Relaxed point defects in MgLiSb (F-43m)

Each is one defect in a periodic cell, named by the atoms that it adds and removes. Nearby atoms may have rearranged, and its site needn't be the most stable one. Unless it was free, the lattice is the bulk crystal's, which may come from another functional.

One interstitial H atom (HLi4Mg4Sb4, net moment 0.9 μB), relaxed in r2SCAN with the lattice free:
13
Lattice="0.0662 0.0109 -6.6557 6.6824 -0.0096 -0.0662 0.0096 -6.6396 0.0109" pbc="T T T"
Sb 5.005 -1.662 -5.164
Sb 1.664 -4.977 -4.933
Li 3.377 -3.301 -3.436
Mg 6.66 -3.258 -3.44
Mg 3.391 -0.026 -3.413
Li 6.667 -0.041 -3.444
Sb 5.089 -4.98 -1.804
Sb 1.677 -1.642 -1.751
H 2.116 -4.979 -0.57
Li 3.278 -6.53 -0.161
Mg 3.292 -3.401 -0.18
Li 6.687 -3.327 -0.133
Mg 0.001 -0.001 -0.072
